Relaxed structures from a DFT study of these cases:
- Mo(C6H6)2 adsorbed on Cu2O(100) with 5.6 bridging OH per nm² (a model of copper's native oxide)
- the reaction O-H* + Mo(C6H6)2 → O-Mo(C6H6)(C6H6·H)* on Cu2O(100) with 5.6 bridging OH per nm² (a model of copper's native oxide)
- the reaction Mo(C6H6)2 → C12H11Mo* + H* (by C-H scission) on Cu2O(100) with 5.6 bridging OH per nm² (a model of copper's native oxide)
- the reaction Mo(C6H6)2 → Mo(C6H6)* + C6H6 on Cu2O(100) with 5.6 bridging OH per nm² (a model of copper's native oxide)

They can include metastable forms and reference structures, such as a clean host or a free molecule. Learned potentials proposed many of the starting structures, and made any amorphous part.

A slab (Cu64H16O40), relaxed in r2SCAN+rVV10 with the first 56 atoms held:
120
Lattice="11.9648 0 0 0 11.9648 0 0 0 30" pbc="T T F"
H 2.984 0.804 6.008
H 8.967 0.816 6.012
H 5.975 3.802 6.002
H 11.955 3.81 6.005
H 2.991 6.791 6.003
H 8.97 6.787 6
H -0.001 9.783 6.015
H 5.982 9.79 6.003
O 5.976 2.989 6.521
O 11.957 2.994 6.521
O 2.989 5.976 6.522
O 8.971 5.975 6.521
O 5.98 8.975 6.521
O 11.962 8.967 6.53
O 2.984 11.954 6.526
O 8.966 11.963 6.525
Cu 1.565 0.014 7.71
Cu 4.402 0.014 7.711
Cu 7.549 0.019 7.712
Cu 10.384 0.017 7.71
Cu 1.411 3.013 7.706
Cu 4.558 3.011 7.706
Cu 7.394 3.013 7.707
Cu 10.54 3.014 7.707
Cu 1.57 6.001 7.706
Cu 4.406 5.999 7.708
Cu 7.552 5.999 7.706
Cu 10.388 6.001 7.708
Cu 1.416 8.988 7.714
Cu 4.563 8.997 7.706
Cu 7.397 8.995 7.708
Cu 10.542 8.988 7.713
O 5.975 0.001 8.656
O 2.984 2.988 8.651
O 8.967 2.99 8.653
O 5.98 5.982 8.652
O 11.962 5.983 8.652
O 2.992 8.972 8.655
O 8.968 8.971 8.656
O 11.957 11.963 8.655
Cu 2.983 1.487 9.714
Cu 5.978 1.505 9.71
Cu 8.969 1.488 9.714
Cu 11.958 1.503 9.708
Cu 2.985 4.491 9.708
Cu 5.98 4.481 9.716
Cu 8.97 4.493 9.71
Cu 11.96 4.482 9.714
Cu 2.989 7.469 9.715
Cu 5.978 7.486 9.708
Cu 8.969 7.469 9.718
Cu 11.961 7.485 9.71
Cu 2.986 10.476 9.71
Cu 5.977 10.464 9.718
Cu 8.969 10.476 9.71
Cu 11.958 10.46 9.715
O 5.984 2.99 10.79
O 11.961 2.99 10.788
O 2.989 5.977 10.788
O 8.971 5.978 10.793
O 5.969 8.971 10.791
O 11.959 8.97 10.793
O 2.988 11.962 10.79
O 8.97 11.962 10.791
Cu 1.491 2.987 11.858
Cu 4.495 2.985 11.865
Cu 7.475 2.987 11.864
Cu 10.474 2.987 11.868
Cu 1.502 5.978 11.867
Cu 4.481 5.978 11.864
Cu 7.483 5.977 11.871
Cu 10.467 5.975 11.862
Cu 1.481 8.967 11.873
Cu 4.477 8.968 11.867
Cu 7.457 8.968 11.871
Cu 10.462 8.966 11.863
Cu 1.5 11.958 11.868
Cu 4.48 11.958 11.866
Cu 7.483 11.957 11.87
Cu 10.466 11.962 11.86
O 0 0.001 12.926
O 2.993 2.984 12.92
O 8.973 2.984 12.928
O 0.002 5.974 12.927
O 5.981 5.978 12.929
O 2.98 8.967 12.934
O 8.961 8.966 12.929
O 5.982 11.957 12.929
Cu 3 1.417 13.874
Cu 8.975 1.407 13.869
Cu 0.014 1.572 13.875
Cu 5.995 1.565 13.875
Cu 0.012 4.401 13.873
Cu 5.994 4.405 13.875
Cu 3 4.552 13.872
Cu 8.981 4.561 13.869
Cu 2.992 7.395 13.879
Cu 9.003 7.395 13.883
Cu 5.989 7.549 13.877
Cu 11.925 7.547 13.872
Cu 5.991 10.385 13.876
Cu 11.925 10.393 13.873
Cu 2.986 10.539 13.879
Cu 9.003 10.538 13.881
O 2.938 -0.001 15.052
O 5.964 2.985 15.058
O 11.937 2.987 15.063
O 2.942 5.969 15.051
O 8.979 5.974 15.067
O 5.968 8.967 15.061
O 11.932 8.97 15.052
O 8.974 11.959 15.066
H 9.798 0.029 15.569
H 0.776 2.989 15.597
H 6.769 2.986 15.591
H 9.803 5.942 15.57
H 3.728 5.976 15.611
H 6.779 8.967 15.585
H 11.113 8.969 15.563
H 3.723 11.954 15.613

A slab (C6Cu64H22MoO40), relaxed in r2SCAN+rVV10 with the first 56 atoms held:
133
Lattice="11.9648 0 0 0 11.9648 0 0 0 30" pbc="T T F"
H 2.984 0.804 6.008
H 8.967 0.816 6.012
H 5.975 3.802 6.002
H 11.955 3.81 6.005
H 2.991 6.791 6.003
H 8.97 6.787 6
H 5.982 9.79 6.003
H 11.963 9.783 6.015
O 5.976 2.989 6.521
O 11.957 2.994 6.521
O 2.989 5.976 6.522
O 8.971 5.975 6.521
O 5.98 8.975 6.521
O 11.962 8.967 6.53
O 2.984 11.954 6.526
O 8.966 11.963 6.525
Cu 1.565 0.014 7.71
Cu 4.402 0.014 7.711
Cu 7.549 0.019 7.712
Cu 10.384 0.017 7.71
Cu 1.411 3.013 7.706
Cu 4.558 3.011 7.706
Cu 7.394 3.013 7.707
Cu 10.54 3.014 7.707
Cu 1.57 6.001 7.707
Cu 4.406 5.999 7.709
Cu 7.552 5.999 7.706
Cu 10.388 6.001 7.708
Cu 1.416 8.988 7.714
Cu 4.563 8.997 7.707
Cu 7.397 8.995 7.708
Cu 10.542 8.988 7.713
O 5.975 0.001 8.656
O 2.984 2.989 8.651
O 8.967 2.991 8.653
O 5.98 5.982 8.652
O 11.962 5.983 8.652
O 2.992 8.972 8.655
O 8.968 8.971 8.656
O 11.957 11.963 8.655
Cu 2.983 1.487 9.713
Cu 5.978 1.505 9.71
Cu 8.969 1.488 9.714
Cu 11.959 1.503 9.708
Cu 2.985 4.491 9.708
Cu 5.98 4.481 9.716
Cu 8.97 4.493 9.71
Cu 11.96 4.482 9.714
Cu 2.989 7.469 9.715
Cu 5.978 7.486 9.708
Cu 8.969 7.469 9.718
Cu 11.961 7.485 9.71
Cu 2.986 10.476 9.71
Cu 5.977 10.463 9.717
Cu 8.969 10.476 9.71
Cu 11.958 10.46 9.715
O 2.971 0.001 10.802
O 8.906 0 10.785
O 6.184 2.991 10.752
O 11.953 2.987 10.775
O 2.86 5.983 10.794
O 9.058 5.98 10.806
O 0.098 8.956 10.796
O 5.87 8.971 10.795
Cu 1.611 2.952 11.692
Cu 4.479 0 11.85
Cu 4.69 2.912 11.789
Cu 4.416 6.013 11.778
Cu 7.51 6.006 11.808
Cu 10.514 8.898 11.792
Cu 7.415 8.954 11.798
Cu 10.429 11.823 11.796
Cu 1.428 11.863 11.8
Cu 7.608 3.001 11.906
Cu 10.481 3.038 11.89
Cu 1.406 5.807 11.937
Cu 1.561 9.021 11.93
Cu 7.429 11.946 11.882
Cu 10.507 5.829 11.958
Cu 4.429 9.085 11.957
O 3.163 2.913 12.737
O 5.951 6.017 12.793
O 8.968 8.918 12.789
O 11.905 11.701 12.869
O 9.042 3.056 13.047
O 5.94 11.962 12.964
O 11.946 5.564 13.1
O 2.981 9.204 13.112
Cu 11.749 1.545 13.446
Cu 3.141 4.501 13.682
Cu 6.097 1.595 13.847
Cu 0.347 3.782 13.834
Cu 6.02 4.455 13.769
Cu 8.88 7.405 13.822
Cu 3.019 7.511 13.843
Cu 5.985 7.56 13.795
Cu 11.866 10.101 13.792
Cu 9.015 10.462 13.793
Cu 9.151 1.429 13.914
Cu 8.831 4.659 13.923
Cu 11.934 7.223 13.876
Cu 6.067 10.377 13.879
Cu 2.534 10.786 13.997
Cu 2.051 2.126 14.075
O 3.077 5.951 14.851
O 6.053 3.052 14.985
O 11.862 8.685 15.006
O 6.028 8.936 15.034
O 9.128 11.878 14.963
O 2.202 0.315 15.116
O 8.7 6.083 15.107
H 3.883 5.965 15.383
H 9.981 11.808 15.441
H 6.868 3.094 15.5
H 0.714 8.684 15.522
H 6.853 8.891 15.534
H 2.934 0.409 15.736
H 10.507 4.086 15.737
H 0.947 4.872 15.691
H 9.46 6.128 15.7
H 0.391 11.144 15.921
Mo 0.449 1.65 15.969
O 11.693 11.822 16.135
C 0.642 4.041 16.326
C 11.255 3.599 16.356
H 2.685 3.597 16.91
C 1.645 3.317 17.01
H 9.81 2.283 17.327
C 10.848 2.576 17.257
C 1.248 2.303 17.938
C 11.834 2.016 18.11
H 1.994 1.793 18.531
H 11.559 1.17 18.728

A slab (C6Cu64H22MoO40), relaxed in r2SCAN+rVV10 with the first 56 atoms held:
133
Lattice="11.9648 0 0 0 11.9648 0 0 0 30" pbc="T T F"
H 2.984 0.804 6.008
H 8.967 0.816 6.012
H 5.975 3.802 6.002
H 11.955 3.81 6.005
H 2.991 6.791 6.003
H 8.97 6.787 6
H -0.001 9.783 6.015
H 5.982 9.79 6.003
O 5.976 2.989 6.521
O 11.957 2.994 6.521
O 2.989 5.976 6.522
O 8.971 5.975 6.521
O 5.98 8.975 6.521
O 11.962 8.967 6.53
O 2.984 11.954 6.526
O 8.966 11.963 6.525
Cu 1.565 0.014 7.71
Cu 4.402 0.014 7.711
Cu 7.549 0.019 7.712
Cu 10.384 0.017 7.71
Cu 1.411 3.013 7.706
Cu 4.558 3.011 7.706
Cu 7.394 3.013 7.707
Cu 10.54 3.014 7.707
Cu 1.57 6.001 7.706
Cu 4.406 5.999 7.708
Cu 7.552 5.999 7.706
Cu 10.388 6.001 7.708
Cu 1.416 8.988 7.714
Cu 4.563 8.997 7.706
Cu 7.397 8.995 7.708
Cu 10.542 8.988 7.713
O 5.975 0.001 8.656
O 2.984 2.988 8.651
O 8.967 2.99 8.653
O 5.98 5.982 8.652
O 11.962 5.983 8.652
O 2.992 8.972 8.655
O 8.968 8.971 8.656
O 11.957 11.963 8.655
Cu 2.983 1.487 9.714
Cu 5.978 1.505 9.71
Cu 8.969 1.488 9.714
Cu 11.958 1.503 9.708
Cu 2.985 4.491 9.708
Cu 5.98 4.481 9.716
Cu 8.97 4.493 9.71
Cu 11.96 4.482 9.714
Cu 2.989 7.469 9.715
Cu 5.978 7.486 9.708
Cu 8.969 7.469 9.718
Cu 11.961 7.485 9.71
Cu 2.986 10.476 9.71
Cu 5.977 10.464 9.717
Cu 8.969 10.476 9.71
Cu 11.958 10.46 9.715
O 8.981 0.001 10.795
O 6.029 2.988 10.782
O 11.911 2.99 10.777
O 2.874 5.976 10.791
O 9.027 5.979 10.802
O 5.999 8.973 10.789
O 11.936 8.964 10.788
O 3.026 11.963 10.789
Cu 4.508 2.999 11.806
Cu 4.413 5.982 11.796
Cu 7.478 5.999 11.797
Cu 1.478 8.936 11.844
Cu 4.49 8.967 11.84
Cu 1.518 11.928 11.834
Cu 10.502 11.927 11.829
Cu 4.51 0 11.878
Cu 7.506 0.005 11.888
Cu 1.429 2.969 11.874
Cu 7.49 2.982 11.894
Cu 1.414 5.913 11.928
Cu 10.475 5.927 11.949
Cu 7.484 9.015 11.878
Cu 10.461 8.961 11.889
Cu 10.483 3.001 11.956
O 3.001 2.99 12.842
O 5.943 6.003 12.813
O 2.987 8.959 12.899
O 0.032 11.875 12.889
O 6.009 0.007 12.952
O 8.951 3.047 12.998
O 8.971 9.033 12.967
O 11.931 5.81 13.065
Cu 11.952 1.691 13.657
Cu 2.989 1.42 13.792
Cu 5.888 4.43 13.78
Cu 3.049 7.378 13.838
Cu 5.888 7.57 13.792
Cu 0.064 10.288 13.81
Cu 2.938 10.544 13.829
Cu 5.878 1.594 13.861
Cu 0.08 4.028 13.865
Cu 3.034 4.525 13.858
Cu 8.638 4.636 13.872
Cu 0.089 7.46 13.854
Cu 8.676 7.471 13.878
Cu 5.895 10.395 13.878
Cu 9.204 10.591 13.917
Cu 9.293 1.526 13.98
O 2.817 0.012 15.025
O 5.778 3.038 15.011
O 3.136 5.962 15.03
O 8.285 6.065 15.015
O 0.075 8.891 15.027
O 5.788 8.956 15.031
O 9.414 0.046 15.081
H 10.783 5.54 15.353
H 10.306 0.023 15.458
H 1.302 0.523 15.544
H 4.004 5.964 15.454
H 0.895 8.9 15.535
H 3.554 0.014 15.648
H 6.564 3.047 15.571
H 6.574 8.934 15.59
O 0.426 0.968 15.686
H 8.86 6.077 15.789
H 1.216 5.556 16.006
Mo 11.945 2.757 16.124
C 11.104 4.928 16.19
H 9.189 3.908 16.427
C 0.514 4.93 16.54
C 10.211 3.996 16.776
C 0.99 4.078 17.576
H 2.04 4.071 17.833
C 10.669 3.184 17.859
H 10.001 2.463 18.308
C 0.056 3.274 18.287
H 0.424 2.561 19.015

A slab (C12Cu64H28MoO40), relaxed in r2SCAN+rVV10 with the first 56 atoms held:
145
Lattice="11.9648 0 0 0 11.9648 0 0 0 30" pbc="T T F"
H 2.984 0.804 6.008
H 8.967 0.816 6.012
H 5.975 3.802 6.002
H 11.955 3.81 6.005
H 2.991 6.791 6.003
H 8.97 6.787 6
H -0.001 9.783 6.015
H 5.982 9.79 6.003
O 5.976 2.989 6.521
O 11.957 2.994 6.521
O 2.989 5.976 6.522
O 8.971 5.975 6.521
O 5.98 8.975 6.521
O 11.962 8.967 6.53
O 2.984 11.954 6.526
O 8.966 11.963 6.525
Cu 1.565 0.014 7.71
Cu 4.402 0.014 7.711
Cu 7.549 0.019 7.712
Cu 10.384 0.017 7.71
Cu 1.411 3.013 7.706
Cu 4.558 3.011 7.706
Cu 7.394 3.013 7.707
Cu 10.54 3.014 7.707
Cu 1.57 6.001 7.706
Cu 4.406 5.999 7.708
Cu 7.552 5.999 7.706
Cu 10.388 6.001 7.708
Cu 1.416 8.988 7.714
Cu 4.563 8.997 7.706
Cu 7.397 8.995 7.708
Cu 10.542 8.988 7.713
O 5.975 0.001 8.656
O 2.984 2.988 8.651
O 8.967 2.99 8.653
O 5.98 5.982 8.652
O 11.962 5.983 8.652
O 2.992 8.972 8.655
O 8.968 8.971 8.656
O 11.957 11.963 8.655
Cu 2.983 1.487 9.714
Cu 5.978 1.505 9.71
Cu 8.969 1.488 9.714
Cu 11.958 1.503 9.708
Cu 2.985 4.491 9.708
Cu 5.98 4.481 9.716
Cu 8.97 4.493 9.71
Cu 11.96 4.482 9.714
Cu 2.989 7.469 9.715
Cu 5.978 7.486 9.708
Cu 8.969 7.469 9.718
Cu 11.961 7.485 9.71
Cu 2.986 10.476 9.71
Cu 5.977 10.464 9.717
Cu 8.969 10.476 9.71
Cu 11.958 10.46 9.715
O 2.964 0.001 10.793
O 0.026 2.989 10.778
O 5.986 2.99 10.785
O 2.884 5.978 10.792
O 8.958 5.975 10.796
O 0.004 8.969 10.8
O 5.975 8.971 10.784
O 9.074 11.963 10.79
Cu 4.507 0.003 11.804
Cu 1.511 3.012 11.848
Cu 4.493 3.029 11.848
Cu 7.501 2.956 11.822
Cu 10.511 2.97 11.849
Cu 7.417 5.971 11.817
Cu 4.48 8.962 11.849
Cu 7.478 8.976 11.837
Cu 7.566 11.952 11.838
Cu 4.377 5.99 11.866
Cu 10.417 6.028 11.922
Cu 1.403 6.051 11.905
Cu 1.495 8.981 11.873
Cu 10.482 8.958 11.88
Cu 1.518 11.879 11.934
Cu 10.547 11.883 11.902
O 6.032 11.96 12.846
O 9.005 2.93 12.881
O 2.999 3.076 12.914
O 5.905 5.973 12.886
O 2.999 8.994 12.928
O 8.963 8.955 12.915
O 11.889 6.097 13.023
O 0.043 11.793 13.032
Cu 8.798 7.315 13.749
Cu 3.161 1.502 13.828
Cu 6.044 1.565 13.801
Cu 5.984 4.393 13.827
Cu 8.837 4.495 13.81
Cu 5.965 7.548 13.839
Cu 6.031 10.396 13.818
Cu 9.039 10.549 13.84
Cu 3.212 10.62 13.777
Cu 9.062 1.379 13.854
Cu 0.05 1.472 13.85
Cu 11.961 4.457 13.853
Cu 2.866 4.63 13.878
Cu 2.887 7.412 13.861
Cu 11.877 7.574 14.139
Cu 11.867 10.294 14.115
O 0.053 2.962 14.949
O 3.325 0.076 14.975
O 6.024 2.967 15.01
O 8.667 5.91 14.973
O 5.969 8.982 15.013
O 2.75 6.022 15.087
O 9.098 11.953 15.065
H 7.775 5.91 15.347
O 11.868 8.942 15.324
H 4.203 0.096 15.379
H 0.886 2.971 15.437
H 1.837 6.058 15.41
H 6.859 2.966 15.495
H 2.309 9.348 15.546
H 9.979 11.925 15.467
H 9.255 8.485 15.637
H 6.76 8.977 15.566
H 1.275 11.441 16.251
H 10.208 6.451 16.647
C 2.43 9.574 16.614
C 9.5 8.501 16.698
H 3.483 9.878 16.741
H 8.991 10.605 16.906
H 2.407 7.388 17.047
C 1.45 10.651 16.973
C 10.116 7.348 17.242
C 2.069 8.356 17.4
Mo 11.621 9.022 17.435
C 9.447 9.739 17.364
C 0.957 10.799 18.252
C 10.588 7.4 18.583
H 0.437 11.699 18.555
C 1.576 8.464 18.684
C 9.934 9.772 18.709
H 11.009 6.519 19.05
C 1.019 9.689 19.147
H 1.504 7.589 19.321
C 10.357 8.576 19.337
H 9.896 10.694 19.274
H 0.671 9.786 20.163
H 10.729 8.621 20.354

A slab (Cu64H16O40), relaxed in r2SCAN+rVV10 with the first 56 atoms held:
120
Lattice="11.9648 0 0 0 11.9648 0 0 0 30" pbc="T T F"
H 2.984 0.804 6.008
H 8.967 0.816 6.012
H 5.975 3.802 6.002
H 11.955 3.81 6.005
H 2.991 6.791 6.003
H 8.97 6.787 6
H 5.982 9.79 6.003
H 11.963 9.783 6.015
O 5.976 2.989 6.521
O 11.957 2.994 6.521
O 2.989 5.976 6.522
O 8.971 5.975 6.521
O 5.98 8.975 6.521
O 11.962 8.967 6.53
O 2.984 11.954 6.526
O 8.966 11.963 6.525
Cu 1.565 0.014 7.71
Cu 4.402 0.014 7.711
Cu 7.549 0.019 7.712
Cu 10.384 0.017 7.71
Cu 1.411 3.013 7.706
Cu 4.558 3.011 7.706
Cu 7.394 3.013 7.707
Cu 10.54 3.014 7.707
Cu 1.57 6.001 7.707
Cu 4.406 5.999 7.709
Cu 7.552 5.999 7.706
Cu 10.388 6.001 7.708
Cu 1.416 8.988 7.714
Cu 4.563 8.997 7.707
Cu 7.397 8.995 7.708
Cu 10.542 8.988 7.713
O 5.975 0.001 8.656
O 2.984 2.989 8.651
O 8.967 2.991 8.653
O 5.98 5.982 8.652
O 11.962 5.983 8.652
O 2.992 8.972 8.655
O 8.968 8.971 8.656
O 11.957 11.963 8.655
Cu 2.983 1.487 9.713
Cu 5.978 1.505 9.71
Cu 8.969 1.488 9.714
Cu 11.959 1.503 9.708
Cu 2.985 4.491 9.708
Cu 5.98 4.481 9.716
Cu 8.97 4.493 9.71
Cu 11.96 4.482 9.714
Cu 2.989 7.469 9.715
Cu 5.978 7.486 9.708
Cu 8.969 7.469 9.718
Cu 11.961 7.485 9.71
Cu 2.986 10.476 9.71
Cu 5.977 10.463 9.717
Cu 8.969 10.476 9.71
Cu 11.958 10.46 9.715
O 5.981 2.99 10.791
O 11.96 2.989 10.789
O 2.99 5.977 10.789
O 8.977 5.978 10.79
O 5.982 8.971 10.789
O 11.96 8.97 10.793
O 2.988 11.962 10.791
O 8.96 11.962 10.792
Cu 1.493 2.993 11.855
Cu 4.493 2.988 11.868
Cu 7.473 2.983 11.867
Cu 10.474 2.986 11.869
Cu 1.503 5.977 11.868
Cu 4.484 5.975 11.86
Cu 7.488 5.976 11.864
Cu 10.469 5.978 11.863
Cu 1.495 8.962 11.856
Cu 4.494 8.966 11.867
Cu 7.473 8.971 11.866
Cu 10.472 8.967 11.87
Cu 1.489 11.959 11.856
Cu 4.474 11.96 11.874
Cu 7.472 11.96 11.874
Cu 10.451 11.96 11.866
O 2.99 2.995 12.924
O 8.974 2.983 12.93
O 0.001 5.979 12.928
O 5.987 5.976 12.92
O 2.993 8.957 12.925
O 8.973 8.97 12.931
O 5.972 11.959 12.937
O 11.955 11.96 12.925
Cu 2.977 1.421 13.868
Cu 8.983 1.411 13.876
Cu 0.038 1.566 13.876
Cu 5.977 1.567 13.882
Cu 0.015 4.401 13.867
Cu 5.994 4.41 13.874
Cu 3.014 4.565 13.876
Cu 8.991 4.556 13.876
Cu 3.017 7.387 13.876
Cu 8.99 7.397 13.877
Cu 5.997 7.543 13.874
Cu 0.017 7.556 13.868
Cu 0.037 10.39 13.878
Cu 5.977 10.386 13.881
Cu 2.982 10.533 13.867
Cu 8.984 10.542 13.877
O 3.004 11.959 15.042
O 0.022 2.986 15.062
O 5.938 2.994 15.055
O 2.983 5.976 15.07
O 8.965 5.976 15.058
O 0.026 8.97 15.064
O 5.944 8.959 15.054
O 8.96 11.96 15.062
H 0.852 3.017 15.556
H 6.729 2.985 15.608
H 3.791 5.974 15.598
H 9.773 5.977 15.587
H 0.857 8.939 15.555
H 6.736 8.969 15.605
H 2.194 11.956 15.566
H 9.771 11.96 15.585

A slab (C12Cu64H28MoO40), relaxed in r2SCAN+rVV10 with the first 56 atoms held:
145
Lattice="11.9648 0 0 0 11.9648 0 0 0 30" pbc="T T F"
H 2.984 0.804 6.008
H 8.967 0.816 6.012
H 5.975 3.802 6.002
H 11.955 3.81 6.005
H 2.991 6.791 6.003
H 8.97 6.787 6
H -0.001 9.783 6.015
H 5.982 9.79 6.003
O 5.976 2.989 6.521
O 11.957 2.994 6.521
O 2.989 5.976 6.522
O 8.971 5.975 6.521
O 5.98 8.975 6.521
O 11.962 8.967 6.53
O 2.984 11.954 6.526
O 8.966 11.963 6.525
Cu 1.565 0.014 7.71
Cu 4.402 0.014 7.711
Cu 7.549 0.019 7.712
Cu 10.384 0.017 7.71
Cu 1.411 3.013 7.706
Cu 4.558 3.011 7.706
Cu 7.394 3.013 7.707
Cu 10.54 3.014 7.707
Cu 1.57 6.001 7.706
Cu 4.406 5.999 7.708
Cu 7.552 5.999 7.706
Cu 10.388 6.001 7.708
Cu 1.416 8.988 7.714
Cu 4.563 8.997 7.706
Cu 7.397 8.995 7.708
Cu 10.542 8.988 7.713
O 5.975 0.001 8.656
O 2.984 2.988 8.651
O 8.967 2.99 8.653
O 5.98 5.982 8.652
O 11.962 5.983 8.652
O 2.992 8.972 8.655
O 8.968 8.971 8.656
O 11.957 11.963 8.655
Cu 2.983 1.487 9.714
Cu 5.978 1.505 9.71
Cu 8.969 1.488 9.714
Cu 11.958 1.503 9.708
Cu 2.985 4.491 9.708
Cu 5.98 4.481 9.716
Cu 8.97 4.493 9.71
Cu 11.96 4.482 9.714
Cu 2.989 7.469 9.715
Cu 5.978 7.486 9.708
Cu 8.969 7.469 9.718
Cu 11.961 7.485 9.71
Cu 2.986 10.476 9.71
Cu 5.977 10.464 9.717
Cu 8.969 10.476 9.71
Cu 11.958 10.46 9.715
O 5.957 2.993 10.799
O 11.957 2.99 10.789
O 3.042 5.977 10.779
O 8.928 5.978 10.79
O 5.881 8.97 10.791
O 11.955 8.968 10.798
O 3.02 11.961 10.79
O 9.054 11.963 10.786
Cu 4.537 0.016 11.834
Cu 7.552 0.029 11.839
Cu 10.447 5.938 11.821
Cu 1.545 5.951 11.828
Cu 7.397 8.999 11.824
Cu 10.401 8.959 11.772
Cu 1.543 0.043 11.878
Cu 10.526 0 11.899
Cu 1.478 2.964 11.877
Cu 4.472 2.975 11.893
Cu 7.462 3.003 11.864
Cu 10.466 3.023 11.87
Cu 4.502 5.981 11.888
Cu 7.446 5.999 11.881
Cu 1.468 8.968 11.878
Cu 4.403 9.004 11.896
O 0.022 5.898 12.834
O 8.917 9.018 12.848
O 6.049 0.053 12.884
O 8.965 3.047 12.933
O 0.063 0.104 12.953
O 2.965 2.937 12.961
O 5.97 6.004 12.987
O 2.914 9.043 12.995
Cu 11.697 7.449 13.74
Cu 11.865 1.734 13.848
Cu 8.874 7.443 13.807
Cu 8.931 10.602 13.793
Cu 3.314 1.414 13.932
Cu 9.06 1.463 13.867
Cu 6.09 1.607 13.872
Cu 6.07 4.426 13.921
Cu 11.922 4.416 13.9
Cu 3.03 4.535 13.86
Cu 8.925 4.622 13.883
Cu 3.047 7.432 13.867
Cu 5.989 7.597 13.905
Cu 6.068 10.451 13.853
Cu 3.264 10.628 13.894
H 11.643 9.739 14.58
Cu 0.745 11.437 14.56
O 11.273 8.864 14.863
O 9.096 0.02 15.021
O 3.052 5.98 15.015
O 8.931 6.063 15.049
O 3.795 0.03 15.059
O 6.118 3.002 15.095
O 6.115 9.037 15.054
O 11.825 3.069 15.151
H 9.964 11.916 15.449
H 3.883 5.957 15.506
H 0.687 3.049 15.65
H 6.962 2.979 15.563
H 8.115 6.078 15.563
H 5.346 9.108 15.633
H 11.483 8.869 15.843
H 3.201 11.959 15.823
H 1.827 8.879 15.97
C 1.127 10.919 16.317
H 9.171 9.705 16.357
C 1.659 9.651 16.72
H 10.176 7.515 17.021
H 0.498 0.879 17.129
C 9.612 9.59 17.342
C 0.93 11.876 17.364
C 10.196 8.351 17.714
H 9.149 11.617 17.949
C 2.005 9.359 18.062
Mo 11.78 9.997 18.063
C 9.593 10.675 18.248
H 2.404 8.385 18.321
C 1.286 11.602 18.709
C 10.755 8.193 19.004
C 1.822 10.342 19.064
H 11.206 7.251 19.29
H 1.116 0.386 19.475
C 10.142 10.514 19.542
C 10.722 9.275 19.919
H 2.077 10.128 20.095
H 10.138 11.342 20.241
H 11.159 9.163 20.904
